Relaxed structures: I4/mmm In(101) on P6/mmm YB2(10-10)

4 cells of In(101) on 3 of YB2(10-10), with [010] along [1-210]; the film is strained by +0.5% and −0.3% in the plane and +0.1% along its normal. The learned potential PET-MAD placed the film on the substrate, for up to three pairs of terminations. DFT then relaxed up to 6 Å on each side of the interface, with the rest of the substrate held and the rest of the film rigid, and the same atoms of each slab alone.

The interface (B30In20Y15), relaxed in r2SCAN+rVV10:
65
Lattice="3.2958 0 0 0 11.58 0 0 0 40.32" pbc="T T F"
Y 1.649 0.006 7.358
Y 1.649 3.866 7.358
Y 1.649 7.726 7.358
B 0 1.928 8.446
B 0 5.788 8.446
B 0 9.648 8.446
B 1.649 1.929 9.313
B 1.649 5.788 9.313
B 1.649 9.649 9.313
Y 0.002 3.858 10.261
Y 0.002 7.718 10.261
Y 0.002 11.578 10.261
B 1.648 1.929 11.259
B 1.648 5.789 11.259
B 1.648 9.649 11.259
B 3.295 1.928 12.188
B 3.295 5.788 12.188
B 3.295 9.648 12.188
Y 1.648 0 13.137
Y 1.648 3.86 13.137
Y 1.648 7.72 13.137
B 0 1.93 14.088
B 0 5.79 14.088
B 0 9.65 14.088
B 1.648 1.93 15.039
B 1.648 5.79 15.039
B 1.648 9.65 15.039
Y 0 3.87 15.987
Y 0 7.718 16.004
Y 3.295 11.567 15.989
B 1.647 1.929 16.885
B 1.644 9.629 16.946
B 1.651 5.805 16.95
B 3.295 1.929 17.82
B 0.008 5.809 17.879
B 3.286 9.623 17.877
Y 1.642 0.029 18.826
Y 1.652 3.817 18.832
Y 1.648 7.714 18.98
B 3.295 1.925 19.671
B 0.015 5.72 19.727
B 3.28 9.707 19.718
B 1.647 1.919 20.436
B 1.678 5.627 20.518
B 1.614 9.798 20.511
In 1.577 0.241 22.063
In 1.706 3.587 22.082
In 3.241 9.124 22.241
In 0.056 6.292 22.256
In 3.174 0.33 24.724
In 0.042 3.358 24.75
In 0.858 6.251 25.267
In 2.443 9.017 25.252
In 0.786 2.731 27.906
In 2.434 5.626 27.906
In 0.786 8.521 27.906
In 2.434 11.416 27.906
In 2.437 1.736 30.536
In 0.789 4.631 30.536
In 2.437 7.526 30.536
In 0.789 10.421 30.536
In 0.794 0.752 33.24
In 2.442 3.647 33.24
In 0.794 6.542 33.24
In 2.442 9.437 33.24

The strained slab of I4/mmm In(101) alone (In20), relaxed in r2SCAN+rVV10:
20
Lattice="3.2958 0 0 0 11.58 0 0 0 24" pbc="T T F"
In 2.426 1.374 6.694
In 0.771 4.269 6.699
In 2.427 7.164 6.699
In 0.783 10.059 6.699
In 0.774 0.376 9.416
In 2.422 3.269 9.416
In 0.779 6.164 9.418
In 2.431 9.06 9.417
In 0.777 2.302 11.988
In 2.425 5.197 11.988
In 0.777 8.092 11.988
In 2.425 10.987 11.988
In 2.429 1.306 14.617
In 0.781 4.201 14.617
In 2.429 7.096 14.617
In 0.781 9.992 14.617
In 0.785 0.323 17.322
In 2.433 3.218 17.322
In 0.785 6.113 17.322
In 2.433 9.008 17.322

The interface (B30In20Y15), relaxed in r2SCAN+rVV10:
65
Lattice="3.2958 0 0 0 11.58 0 0 0 40.32" pbc="T T F"
B 1.648 1.94 7.39
B 1.648 5.8 7.39
B 1.648 9.66 7.39
Y 0 0.006 7.645
Y 0 3.866 7.645
Y 0 7.726 7.645
B 1.647 1.931 9.03
B 1.647 5.791 9.03
B 1.647 9.651 9.03
B 3.295 1.93 9.923
B 3.295 5.79 9.923
B 3.295 9.65 9.923
Y 1.649 0 10.794
Y 1.649 3.86 10.794
Y 1.649 7.72 10.794
B 0.001 1.93 11.799
B 0.001 5.79 11.799
B 0.001 9.65 11.799
B 1.648 1.93 12.731
B 1.648 5.79 12.731
B 1.648 9.65 12.731
Y 0 0 13.683
Y 0 3.86 13.683
Y 0 7.72 13.683
B 1.648 1.93 14.634
B 1.648 5.79 14.634
B 1.648 9.65 14.634
B 3.295 1.933 15.578
B 3.295 5.79 15.579
B 3.295 9.646 15.577
Y 1.648 0 16.536
Y 1.647 3.861 16.56
Y 1.647 7.719 16.559
B 0 1.926 17.467
B 3.295 5.79 17.491
B 0 9.653 17.465
B 1.647 1.919 18.421
B 1.647 5.79 18.439
B 1.647 9.66 18.417
Y 0 -0.001 19.44
Y 3.295 3.821 19.497
Y 3.295 7.76 19.498
B 1.647 1.892 20.146
B 1.646 5.793 20.133
B 1.647 9.688 20.14
In 3.291 5.794 21.991
In 1.648 0.013 22.052
In 1.648 3.106 22.171
In 1.645 8.498 22.172
In 3.284 0 24.766
In 3.283 5.81 24.987
In 1.604 2.871 25.089
In 1.63 8.75 25.098
In 3.269 1.927 27.738
In 1.621 4.822 27.738
In 3.269 7.717 27.738
In 1.621 10.612 27.738
In 1.624 0.932 30.367
In 3.272 3.827 30.367
In 1.624 6.722 30.367
In 3.272 9.617 30.367
In 1.629 2.843 33.072
In 3.277 5.738 33.072
In 1.629 8.633 33.072
In 3.277 11.528 33.072

The interface (B30In20Y15), relaxed in r2SCAN+rVV10:
65
Lattice="3.2958 0 0 0 11.58 0 0 0 40.32" pbc="T T F"
B 0.002 1.93 7.031
B 0.002 5.79 7.031
B 0.002 9.65 7.031
B 1.649 1.93 7.488
B 1.649 5.79 7.488
B 1.649 9.65 7.488
Y 0.005 0.001 8.522
Y 0.005 3.861 8.522
Y 0.005 7.721 8.522
B 1.649 1.929 9.522
B 1.649 5.789 9.522
B 1.649 9.649 9.522
B 3.295 1.93 10.441
B 3.295 5.79 10.441
B 3.295 9.65 10.441
Y 1.649 0 11.381
Y 1.649 3.86 11.381
Y 1.649 7.72 11.381
B 0 1.93 12.334
B 0 5.79 12.334
B 0 9.65 12.334
B 1.648 1.93 13.285
B 1.648 5.79 13.285
B 1.648 9.65 13.285
Y 0 0 14.236
Y 0 3.86 14.236
Y 0 7.72 14.236
B 1.648 1.929 15.185
B 1.648 5.788 15.192
B 1.649 9.656 15.197
B 0.001 1.93 16.116
B 3.295 5.783 16.122
B 0.004 9.662 16.126
Y 1.651 0.015 17.113
Y 1.647 3.846 17.104
Y 1.65 7.726 17.095
B 0.001 1.932 18.022
B 3.295 5.774 18.024
B 0.007 9.674 18.046
B 1.645 5.779 18.84
B 1.649 1.931 18.866
B 1.658 9.668 18.857
Y 0.008 7.712 19.932
Y 3.277 3.84 20.045
Y 0.022 0.053 20.076
In 1.649 6.093 22.122
In 1.669 9.293 22.13
In 1.54 3.288 22.911
In 1.764 0.456 23.055
In 0.967 6.28 25.151
In 2.37 8.999 25.17
In 3.082 3.469 25.484
In 0.248 0.22 25.6
In 0.345 1.967 28.069
In 1.992 4.862 28.069
In 0.345 7.757 28.069
In 1.992 10.652 28.069
In 1.996 0.972 30.699
In 0.348 3.867 30.699
In 1.996 6.762 30.699
In 0.348 9.657 30.699
In 2 2.883 33.404
In 0.352 5.778 33.404
In 2 8.673 33.404
In 0.352 11.568 33.404
